Relaxed surfaces of RaBON (R3c)

Miller indices refer to the conventional cell with roughly a = 12.6 Å, c = 8.6 Å. A slab's termination, or an adsorbate's site, needn't be the most stable one. Unless it was free, the lattice is the bulk crystal's, which may come from another functional.

A (11-20) slab (12 B, 12 N, 12 O and 12 Ra atoms), relaxed in r2SCAN+rVV10:
48
Lattice="7.8267 0 0 3.1544 8.0072 0 0 0 28.4496" pbc="T T F"
O 5.841 4.337 8.269
Ra 5.447 6.916 8.292
Ra 6.596 1.825 8.46
N 4.202 0.41 9.542
O 1.87 1.279 9.558
B 5.875 4.405 9.675
O 9.649 7.498 9.709
B 3.084 0.997 10.272
N 4.849 5.203 10.349
N 6.932 3.666 10.36
Ra 2.118 3.913 10.418
B 8.472 7.925 10.36
Ra 0.368 0.003 11.669
N 3.049 1.214 11.713
N 5.316 0.004 11.816
B 6.972 3.849 11.789
B 4.816 5.029 11.794
B 4.11 0.514 12.431
O 3.574 5.325 12.445
O 8.089 3.315 12.505
N 5.961 4.557 12.569
Ra 8.557 5.858 13.576
O 3.997 0.334 13.854
Ra 2.091 2.22 14.242
Ra 6.005 2.22 14.208
O 7.91 0.334 14.595
Ra 4.644 5.858 14.874
O 4.175 3.315 15.945
N 2.048 4.557 15.881
B 8.023 0.514 16.019
O 7.487 5.325 16.005
N 1.403 0.004 16.633
N 6.963 1.214 16.736
B 3.059 3.849 16.661
B 8.73 5.029 16.656
Ra 4.281 0.003 16.781
Ra 6.031 3.913 18.031
N 3.019 3.666 18.09
N 8.762 5.203 18.1
B 4.559 7.925 18.089
B 6.997 0.997 18.178
O 5.736 7.498 18.741
B 1.961 4.405 18.775
N 0.289 0.41 18.907
O 5.784 1.279 18.892
Ra 2.683 1.825 19.99
O 1.928 4.337 20.18
Ra 9.361 6.916 20.158

A (11-20) slab (18 B, 18 N, 18 O and 18 Ra atoms), relaxed in r2SCAN+rVV10 with the first 30 atoms held:
72
Lattice="7.8267 0 0 3.1544 8.0072 0 0 0 34.756" pbc="T T F"
Ra 8.538 5.887 13.58
O 4.001 0.355 13.906
Ra 5.988 2.266 14.183
Ra 2.075 2.266 14.266
O 7.914 0.355 14.544
Ra 4.624 5.887 14.87
N 1.85 4.578 15.894
O 7.276 5.232 15.918
B 7.986 0.522 15.968
O 4.017 3.432 16.003
N 1.409 0.128 16.598
B 8.487 4.949 16.636
N 6.843 1.07 16.673
B 2.933 4.054 16.711
Ra 7.437 7.862 16.775
B 1.355 0.05 18.045
Ra 5.859 3.858 17.981
B 6.91 0.945 18.12
N 8.42 5.074 18.083
N 2.986 4.131 18.158
O 5.699 1.228 18.837
B 9.563 4.525 18.788
O 5.594 7.436 18.753
N 0.273 0.575 18.862
Ra 3.047 1.883 19.886
O 9.491 4.359 20.212
Ra 3.652 6.27 20.49
Ra 7.565 6.27 20.573
O 5.578 4.359 20.85
Ra 6.96 1.883 21.176
O 5.798 4.393 8.264
Ra 5.424 6.978 8.313
Ra 6.538 1.868 8.472
N 4.183 0.462 9.579
O 1.856 1.328 9.602
B 5.834 4.457 9.669
O 9.623 7.543 9.73
B 3.067 1.038 10.318
N 4.806 5.249 10.349
N 6.894 3.719 10.35
Ra 2.078 3.958 10.417
B 8.454 7.972 10.392
Ra 0.356 0.028 11.685
N 5.305 0.05 11.849
N 3.029 1.233 11.762
B 6.937 3.895 11.78
B 4.775 5.06 11.792
O 3.532 5.336 12.45
B 4.097 0.541 12.476
O 8.051 3.355 12.494
N 5.923 4.596 12.562
N 4.346 0.593 22.194
O 1.955 1.333 22.306
B 5.674 4.545 22.28
O 9.628 7.358 22.262
N 6.882 4.054 22.907
B 3.197 1.056 22.964
N 4.606 5.236 22.994
B 8.514 7.899 22.976
Ra 1.933 4.031 23.071
Ra 3.655 7.961 24.339
N 3.228 1.245 24.407
B 6.877 3.968 24.364
B 4.644 5.041 24.438
N 8.472 7.722 24.406
O 8.045 3.539 25.026
B 4.256 0.453 25.086
N 5.76 4.465 25.177
O 3.433 5.331 25.154
Ra 8.116 5.872 26.284
Ra 3.847 2.975 26.443
O 4.221 0.39 26.492
